Relaxed structures from a DFT study of EtI adsorbed on β-Si3N4(0001) with 6.0 NH2 and 6.0 NH per nm²

They can include metastable forms and reference structures, such as a clean host or a free molecule. Learned potentials proposed many of the starting structures, and made any amorphous part.

A slab (C2H50IN69Si45), relaxed in r2SCAN+rVV10 with the first 60 atoms held:
167
Lattice="13.1581 0 0 -6.5791 11.3953 0 0 0 30" pbc="T T F"
H 10.907 0.976 5
H 6.859 1.361 5
H 1.971 1.461 5
H 4.328 4.775 5
H 0.28 5.159 5
H 8.55 5.26 5
H -2.251 8.573 5
H 6.859 8.957 5
H 1.971 9.058 5
H 4.546 1.866 5.36
H -0.657 2.727 5.36
H 9.268 3.005 5.359
H -2.033 5.664 5.36
H 5.922 6.525 5.36
H 2.689 6.803 5.359
H 4.546 9.463 5.36
H -0.657 10.323 5.36
H -3.89 10.602 5.359
N 8.772 0 6.197
Si 10.487 0.212 6.197
Si 7.731 1.379 6.197
Si 1.52 2.207 6.197
N -0.203 2.392 6.197
N 4.609 2.426 6.197
N 8.752 2.779 6.197
N 2.193 3.798 6.197
Si 3.908 4.011 6.197
Si 1.152 5.177 6.197
Si 8.099 6.006 6.197
N -1.97 6.225 6.197
N 6.376 6.191 6.197
N 2.173 6.577 6.197
N -4.386 7.597 6.197
Si -2.672 7.809 6.197
Si 7.731 8.975 6.197
Si 1.52 9.804 6.197
N -0.203 9.989 6.197
N 4.609 10.023 6.197
N -4.406 10.375 6.197
N 4.386 0 7.649
N 10.985 1.02 7.649
N 1.97 1.372 7.649
N 6.782 1.406 7.649
Si 5.059 1.591 7.649
Si -1.152 2.42 7.649
Si 9.251 3.586 7.649
N -2.193 3.799 7.649
N 4.406 4.818 7.649
N 0.203 5.205 7.649
N 8.549 5.171 7.649
Si -1.52 5.389 7.649
Si 5.427 6.218 7.649
Si 2.672 7.384 7.649
N 4.386 7.597 7.649
N -2.173 8.617 7.649
N 1.97 8.969 7.649
N 6.782 9.003 7.649
Si 5.059 9.188 7.649
Si -1.152 10.017 7.649
Si -3.908 11.183 7.649
N 8.772 0 9.131
Si 10.493 0.2 9.102
Si 7.738 1.39 9.102
Si 1.505 2.208 9.101
N -0.219 2.392 9.094
N 4.617 2.413 9.095
N 8.759 2.792 9.094
N 2.192 3.799 9.13
Si 3.913 3.999 9.102
Si 1.159 5.189 9.102
Si 8.085 6.006 9.102
N -1.962 6.212 9.095
N 6.36 6.191 9.094
N 2.181 6.591 9.095
N -4.386 7.597 9.132
Si -2.665 7.797 9.102
Si 7.738 8.987 9.103
Si 1.506 9.804 9.102
N -0.219 9.989 9.095
N 4.618 10.01 9.095
N -4.398 10.389 9.096
N 10.99 1.002 10.556
N 1.951 1.376 10.554
N 6.795 1.419 10.556
Si 5.075 1.589 10.557
Si -1.165 2.408 10.555
Si 9.245 3.602 10.556
N 10.964 3.798 10.646
N 4.411 4.803 10.555
N 0.216 5.219 10.557
N 8.53 5.175 10.557
Si -1.504 5.383 10.555
Si 5.416 6.208 10.556
Si 2.667 7.4 10.558
N 4.386 7.598 10.649
N -2.167 8.6 10.558
N 1.951 8.973 10.557
N 6.796 9.017 10.558
Si 5.076 9.185 10.557
Si -1.162 10.007 10.557
Si -3.913 11.199 10.557
N 4.386 0.001 10.654
N -0.159 2.421 11.936
N 4.563 2.456 11.937
N 8.753 2.725 11.938
N -2.021 6.245 11.937
N 6.421 6.22 11.937
N 2.175 6.524 11.94
N -0.157 10.02 11.94
N 4.564 10.05 11.939
N -4.404 10.319 11.939
Si 10.477 0.228 12.02
Si 7.724 1.363 12.018
Si 1.535 2.214 12.013
Si 3.899 4.03 12.021
Si 1.145 5.161 12.021
Si 8.115 6.005 12.021
Si -2.682 7.819 12.015
Si 7.723 8.957 12.022
Si 1.539 9.806 12.021
N 8.773 0 12.182
N 2.194 3.799 12.178
N -4.385 7.595 12.187
H 4.151 1.827 12.624
H 9.509 2.682 12.62
H -0.497 3.099 12.618
H -2.44 5.611 12.617
H 2.93 6.475 12.624
H 6.077 6.89 12.624
H 4.148 9.417 12.622
H -3.655 10.28 12.628
H -0.488 10.708 12.617
N 10.915 1.131 13.427
N 6.723 1.295 13.428
N 2.083 1.373 13.42
N 4.336 4.93 13.43
N 0.145 5.085 13.428
N 8.673 5.174 13.43
N -2.219 8.707 13.433
N 6.725 8.891 13.43
N 2.098 8.976 13.428
H -1.229 8.905 13.509
H 1.724 0.439 13.56
H 11.892 1.343 13.564
H 6.076 2.059 13.57
H 8.358 4.223 13.562
H 5.32 5.121 13.552
H -0.525 5.828 13.566
H 1.798 8.022 13.566
H 6.055 9.634 13.57
H 10.477 0.82 14.282
H 7.233 1.106 14.281
H 2.057 1.919 14.272
H 3.943 4.545 14.28
H 0.641 4.867 14.281
H 8.596 5.707 14.284
H -2.56 8.275 14.282
H 7.208 8.656 14.286
H 2.053 9.511 14.284
H 4.134 0.223 14.471
C 4.205 0.02 15.536
H -3.75 9.799 15.576
H -1.454 10.879 15.752
H -4.495 11.356 15.943
C -3.603 10.749 16.099
I 4.508 1.985 16.419
H -3.506 10.551 17.166

A slab (C2H50IN69Si45), relaxed in r2SCAN+rVV10 with the first 60 atoms held:
167
Lattice="13.1581 0 0 -6.5791 11.3953 0 0 0 30" pbc="T T F"
H 10.907 0.976 5
H 6.859 1.361 5
H 1.971 1.461 5
H 4.328 4.775 5
H 0.28 5.159 5
H 8.55 5.26 5
H -2.251 8.573 5
H 6.859 8.957 5
H 1.971 9.058 5
H 4.546 1.866 5.36
H -0.657 2.727 5.36
H 9.268 3.005 5.359
H -2.033 5.664 5.36
H 5.922 6.525 5.36
H 2.689 6.803 5.359
H 4.546 9.463 5.36
H -0.657 10.323 5.36
H -3.89 10.602 5.359
N 8.772 0 6.197
Si 10.487 0.212 6.197
Si 7.731 1.379 6.197
Si 1.52 2.207 6.197
N -0.203 2.392 6.197
N 4.609 2.426 6.197
N 8.752 2.779 6.197
N 2.193 3.798 6.197
Si 3.908 4.011 6.197
Si 1.152 5.177 6.197
Si 8.099 6.006 6.197
N -1.97 6.225 6.197
N 6.376 6.191 6.197
N 2.173 6.577 6.197
N -4.386 7.597 6.197
Si -2.672 7.809 6.197
Si 7.731 8.975 6.197
Si 1.52 9.804 6.197
N -0.203 9.989 6.197
N 4.609 10.023 6.197
N -4.406 10.375 6.197
N 4.386 0 7.649
N 10.985 1.02 7.649
N 1.97 1.372 7.649
N 6.782 1.406 7.649
Si 5.059 1.591 7.649
Si -1.152 2.42 7.649
Si 9.251 3.586 7.649
N -2.193 3.799 7.649
N 4.406 4.818 7.649
N 0.203 5.205 7.649
N 8.549 5.171 7.649
Si -1.52 5.389 7.649
Si 5.427 6.218 7.649
Si 2.672 7.384 7.649
N 4.386 7.597 7.649
N -2.173 8.617 7.649
N 1.97 8.969 7.649
N 6.782 9.003 7.649
Si 5.059 9.188 7.649
Si -1.152 10.017 7.649
Si -3.908 11.183 7.649
N 8.772 0 9.131
Si 10.493 0.2 9.102
Si 7.738 1.39 9.102
Si 1.506 2.208 9.101
N -0.219 2.391 9.095
N 4.617 2.413 9.095
N 8.759 2.792 9.095
N 2.193 3.798 9.131
Si 3.914 3.999 9.102
Si 1.159 5.189 9.102
Si 8.085 6.006 9.103
N -1.962 6.211 9.094
N 6.36 6.19 9.095
N 2.181 6.591 9.095
N -4.386 7.597 9.13
Si -2.665 7.797 9.101
Si 7.738 8.987 9.103
Si 1.506 9.805 9.102
N -0.218 9.989 9.094
N 4.618 10.01 9.096
N -4.399 10.39 9.095
N 10.99 1.002 10.557
N 1.951 1.376 10.557
N 6.794 1.42 10.557
Si 5.074 1.587 10.557
Si -1.165 2.408 10.555
Si 9.244 3.602 10.557
N 10.963 3.796 10.645
N 4.411 4.801 10.557
N 0.215 5.219 10.556
N 8.53 5.175 10.557
Si -1.505 5.382 10.554
Si 5.417 6.207 10.557
Si 2.669 7.402 10.557
N -2.166 8.599 10.555
N 1.953 8.974 10.557
N 6.797 9.02 10.559
Si 5.077 9.185 10.559
Si -1.162 10.005 10.555
Si -3.913 11.198 10.556
N 4.385 0 10.65
N 4.388 7.598 10.65
N -0.159 2.425 11.937
N 4.559 2.452 11.938
N 8.749 2.728 11.94
N -2.02 6.242 11.935
N 6.422 6.214 11.939
N 2.174 6.526 11.939
N -0.156 10.021 11.937
N 4.564 10.051 11.94
N -4.4 10.32 11.941
Si 10.477 0.228 12.021
Si 7.723 1.364 12.02
Si 1.535 2.217 12.013
Si 3.898 4.027 12.021
Si 1.143 5.165 12.019
Si 8.117 6.006 12.022
Si -2.679 7.816 12.014
Si 7.725 8.956 12.024
Si 1.538 9.807 12.02
N 8.772 0.002 12.185
N 2.193 3.803 12.182
N -4.383 7.595 12.178
H 4.149 1.82 12.624
H 9.503 2.689 12.625
H -0.497 3.106 12.616
H -2.442 5.611 12.615
H 2.929 6.482 12.622
H 6.081 6.891 12.621
H 4.152 9.418 12.625
H -3.624 10.259 12.601
H -0.496 10.698 12.619
N 10.916 1.132 13.427
N 6.719 1.295 13.43
N 2.082 1.377 13.428
N 4.337 4.927 13.429
N 0.142 5.093 13.427
N 8.683 5.188 13.435
N -2.219 8.705 13.425
N 6.733 8.882 13.432
N 2.096 8.976 13.429
H 1.736 0.431 13.524
H -1.229 8.901 13.508
H 11.895 1.342 13.559
H 6.065 2.054 13.561
H 8.366 4.244 13.598
H 5.315 5.134 13.569
H -0.534 5.832 13.557
H 1.784 8.025 13.565
H 6.056 9.611 13.598
H 10.487 0.811 14.284
H 7.224 1.094 14.283
H 1.94 1.904 14.28
H 3.896 4.616 14.283
H 0.639 4.891 14.284
H 8.659 5.745 14.279
H -2.576 8.291 14.279
H 7.179 8.565 14.282
H 2.039 9.511 14.284
H -4.079 10.175 14.751
H 4.103 0.557 15.428
H -1.74 10.367 15.63
C -3.887 10.416 15.792
C -2.526 11.022 16.004
H -4.699 11.012 16.2
I -4.104 8.488 16.785
H -2.337 11.243 17.055

A slab (C2H50IN69Si45), relaxed in r2SCAN+rVV10 with the first 60 atoms held:
167
Lattice="13.1581 0 0 -6.5791 11.3953 0 0 0 30" pbc="T T F"
H 10.907 0.976 5
H 6.859 1.361 5
H 1.971 1.461 5
H 4.328 4.775 5
H 0.28 5.159 5
H 8.55 5.26 5
H -2.251 8.573 5
H 6.859 8.957 5
H 1.971 9.058 5
H 4.546 1.866 5.36
H -0.657 2.727 5.36
H 9.268 3.005 5.359
H -2.033 5.664 5.36
H 5.922 6.525 5.36
H 2.689 6.803 5.359
H 4.546 9.463 5.36
H -0.657 10.323 5.36
H -3.89 10.602 5.359
N 8.772 0 6.197
Si 10.487 0.212 6.197
Si 7.731 1.379 6.197
Si 1.52 2.207 6.197
N -0.203 2.392 6.197
N 4.609 2.426 6.197
N 8.752 2.779 6.197
N 2.193 3.798 6.197
Si 3.908 4.011 6.197
Si 1.152 5.177 6.197
Si 8.099 6.006 6.197
N -1.97 6.225 6.197
N 6.376 6.191 6.197
N 2.173 6.577 6.197
N -4.386 7.597 6.197
Si -2.672 7.809 6.197
Si 7.731 8.975 6.197
Si 1.52 9.804 6.197
N -0.203 9.989 6.197
N 4.609 10.023 6.197
N -4.406 10.375 6.197
N 4.386 0 7.649
N 10.985 1.02 7.649
N 1.97 1.372 7.649
N 6.782 1.406 7.649
Si 5.059 1.591 7.649
Si -1.152 2.42 7.649
Si 9.251 3.586 7.649
N -2.193 3.799 7.649
N 4.406 4.818 7.649
N 0.203 5.205 7.649
N 8.549 5.171 7.649
Si -1.52 5.389 7.649
Si 5.427 6.218 7.649
Si 2.672 7.384 7.649
N 4.386 7.597 7.649
N -2.173 8.617 7.649
N 1.97 8.969 7.649
N 6.782 9.003 7.649
Si 5.059 9.188 7.649
Si -1.152 10.017 7.649
Si -3.908 11.183 7.649
N 8.772 0 9.13
Si 10.493 0.2 9.102
Si 7.738 1.39 9.101
Si 1.505 2.208 9.101
N -0.219 2.391 9.095
N 4.616 2.413 9.095
N 8.759 2.792 9.094
N 2.192 3.798 9.132
Si 3.914 3.999 9.102
Si 1.159 5.189 9.102
Si 8.085 6.006 9.102
N -1.962 6.212 9.094
N 6.36 6.19 9.095
N 2.181 6.59 9.095
N -4.386 7.597 9.132
Si -2.665 7.797 9.101
Si 7.737 8.987 9.103
Si 1.506 9.805 9.102
N -0.219 9.989 9.095
N 4.618 10.01 9.095
N -4.398 10.389 9.096
N 10.99 1.001 10.557
N 1.952 1.376 10.556
N 6.795 1.421 10.554
Si 5.076 1.588 10.556
Si -1.165 2.407 10.556
Si 9.245 3.602 10.556
N 10.964 3.797 10.647
N 4.41 4.802 10.556
N 0.215 5.218 10.556
N 8.531 5.175 10.556
Si -1.505 5.383 10.555
Si 5.416 6.207 10.557
Si 2.668 7.401 10.556
N 4.386 7.597 10.649
N -2.168 8.6 10.556
N 1.953 8.973 10.555
N 6.795 9.018 10.559
Si 5.074 9.185 10.559
Si -1.162 10.005 10.557
Si -3.911 11.198 10.557
N 4.387 0 10.653
N -0.158 2.422 11.938
N 4.56 2.456 11.936
N 8.752 2.726 11.937
N -2.019 6.246 11.936
N 6.421 6.218 11.939
N 2.175 6.524 11.937
N -0.157 10.015 11.939
N 4.561 10.049 11.941
N -4.402 10.32 11.941
Si 10.473 0.227 12.021
Si 7.723 1.363 12.018
Si 1.536 2.214 12.013
Si 3.896 4.029 12.02
Si 1.143 5.164 12.02
Si 8.116 6.006 12.02
Si -2.681 7.819 12.015
Si 7.723 8.958 12.022
Si 1.539 9.803 12.021
N 8.769 0 12.179
N 2.192 3.801 12.184
N -4.385 7.596 12.184
H 4.157 1.824 12.626
H 9.507 2.68 12.621
H -0.498 3.1 12.619
H -2.437 5.614 12.618
H 2.927 6.485 12.623
H 6.08 6.892 12.622
H 4.141 9.419 12.624
H -3.644 10.268 12.62
H -0.49 10.696 12.62
N 10.908 1.131 13.428
N 6.716 1.301 13.419
N 2.087 1.373 13.427
N 4.337 4.926 13.429
N 0.142 5.094 13.428
N 8.678 5.176 13.428
N -2.225 8.709 13.431
N 6.725 8.891 13.431
N 2.1 8.973 13.429
H 1.748 0.425 13.527
H 1.776 8.024 13.549
H -1.235 8.883 13.546
H 11.886 1.338 13.57
H 6.078 2.069 13.568
H 8.37 4.223 13.564
H 5.315 5.132 13.57
H -0.525 5.841 13.56
H 6.049 9.629 13.566
H 10.464 0.82 14.281
H 7.183 1.027 14.274
H 1.948 1.902 14.278
H 3.891 4.622 14.283
H 0.642 4.894 14.284
H 8.618 5.71 14.283
H -2.61 8.317 14.281
H 7.214 8.67 14.287
H 1.959 9.505 14.279
H -2.132 11.112 14.499
C -2.198 11.339 15.559
H 4.533 1.007 15.724
H -4.318 11.285 15.756
H -3.544 9.728 16.058
C -3.447 10.804 16.21
I -0.422 10.407 16.407
H -3.466 11.003 17.281

A slab (C2H50IN69Si45), relaxed in r2SCAN+rVV10 with the first 60 atoms held:
167
Lattice="13.1581 0 0 -6.5791 11.3953 0 0 0 30" pbc="T T F"
H 10.907 0.976 5
H 6.859 1.361 5
H 1.971 1.461 5
H 4.328 4.775 5
H 0.28 5.159 5
H 8.55 5.26 5
H -2.251 8.573 5
H 6.859 8.957 5
H 1.971 9.058 5
H 4.546 1.866 5.36
H -0.657 2.727 5.36
H 9.268 3.005 5.359
H -2.033 5.664 5.36
H 5.922 6.525 5.36
H 2.689 6.803 5.359
H 4.546 9.463 5.36
H -0.657 10.323 5.36
H -3.89 10.602 5.359
N 8.772 0 6.197
Si 10.487 0.212 6.197
Si 7.731 1.379 6.197
Si 1.52 2.207 6.197
N -0.203 2.392 6.197
N 4.609 2.426 6.197
N 8.752 2.779 6.197
N 2.193 3.798 6.197
Si 3.908 4.011 6.197
Si 1.152 5.177 6.197
Si 8.099 6.006 6.197
N -1.97 6.225 6.197
N 6.376 6.191 6.197
N 2.173 6.577 6.197
N -4.386 7.597 6.197
Si -2.672 7.809 6.197
Si 7.731 8.975 6.197
Si 1.52 9.804 6.197
N -0.203 9.989 6.197
N 4.609 10.023 6.197
N -4.406 10.375 6.197
N 4.386 0 7.649
N 10.985 1.02 7.649
N 1.97 1.372 7.649
N 6.782 1.406 7.649
Si 5.059 1.591 7.649
Si -1.152 2.42 7.649
Si 9.251 3.586 7.649
N -2.193 3.799 7.649
N 4.406 4.818 7.649
N 0.203 5.205 7.649
N 8.549 5.171 7.649
Si -1.52 5.389 7.649
Si 5.427 6.218 7.649
Si 2.672 7.384 7.649
N 4.386 7.597 7.649
N -2.173 8.617 7.649
N 1.97 8.969 7.649
N 6.782 9.003 7.649
Si 5.059 9.188 7.649
Si -1.152 10.017 7.649
Si -3.908 11.183 7.649
N 8.772 0 9.132
Si 10.493 0.2 9.102
Si 7.738 1.39 9.101
Si 1.506 2.208 9.101
N -0.219 2.391 9.094
N 4.617 2.413 9.095
N 8.76 2.792 9.094
N 2.193 3.798 9.13
Si 3.913 3.999 9.102
Si 1.159 5.189 9.102
Si 8.085 6.006 9.102
N -1.961 6.212 9.095
N 6.36 6.191 9.095
N 2.18 6.591 9.095
N -4.386 7.597 9.132
Si -2.665 7.797 9.101
Si 7.738 8.987 9.102
Si 1.506 9.804 9.103
N -0.219 9.989 9.096
N 4.617 10.01 9.095
N -4.398 10.388 9.095
N 10.99 1.002 10.557
N 1.951 1.376 10.554
N 6.794 1.419 10.556
Si 5.074 1.588 10.557
Si -1.163 2.408 10.556
Si 9.248 3.602 10.555
N -2.192 3.798 10.647
N 4.41 4.802 10.556
N 0.217 5.218 10.557
N 8.531 5.174 10.556
Si -1.502 5.385 10.556
Si 5.415 6.207 10.556
Si 2.666 7.399 10.559
N 4.385 7.597 10.649
N -2.168 8.6 10.556
N 1.95 8.972 10.559
N 6.794 9.015 10.556
Si 5.074 9.184 10.557
Si -1.164 10.006 10.557
Si -3.913 11.199 10.556
N 4.385 0 10.653
N -0.158 2.418 11.938
N 4.563 2.454 11.939
N 8.758 2.725 11.936
N -2.018 6.249 11.938
N 6.421 6.218 11.937
N 2.174 6.522 11.941
N -0.158 10.019 11.941
N 4.562 10.049 11.939
N -4.407 10.318 11.936
Si 10.477 0.227 12.02
Si 7.727 1.365 12.015
Si 1.537 2.208 12.018
Si 3.898 4.028 12.021
Si 1.146 5.158 12.021
Si 8.114 6.004 12.02
Si -2.686 7.82 12.013
Si 7.721 8.957 12.02
Si 1.538 9.806 12.022
N 8.772 0.001 12.184
N 2.194 3.796 12.179
N 8.77 7.594 12.184
H 4.14 1.825 12.62
H 9.515 2.679 12.618
H -0.496 3.095 12.621
H -2.436 5.615 12.619
H 2.931 6.473 12.624
H 6.077 6.889 12.623
H 4.149 9.416 12.622
H -3.659 10.285 12.627
H -0.491 10.702 12.62
N 10.916 1.129 13.428
N 6.728 1.314 13.431
N 2.095 1.368 13.42
N 4.336 4.93 13.429
N 0.145 5.083 13.428
N 8.675 5.173 13.428
N -2.233 8.718 13.427
N 6.723 8.89 13.429
N 2.095 8.976 13.43
H 6.083 2.085 13.548
H -1.242 8.898 13.527
H 1.749 0.431 13.568
H 11.894 1.339 13.564
H 8.362 4.222 13.56
H 5.32 5.124 13.55
H -0.523 5.826 13.57
H 1.796 8.021 13.566
H 6.056 9.634 13.57
H 10.482 0.811 14.283
H 7.26 1.174 14.28
H 2.098 1.909 14.274
H 3.944 4.544 14.279
H 0.637 4.854 14.28
H 8.598 5.706 14.284
H -2.622 8.333 14.278
H 7.209 8.655 14.283
H 2.045 9.509 14.286
H 4.613 0.193 14.503
C 4.442 0.021 15.562
H -3.135 11.015 15.72
H -1.035 9.605 15.764
H -0.071 11.053 16.065
C -1.052 10.601 16.216
I 4.355 2.023 16.412
H -1.216 10.488 17.288
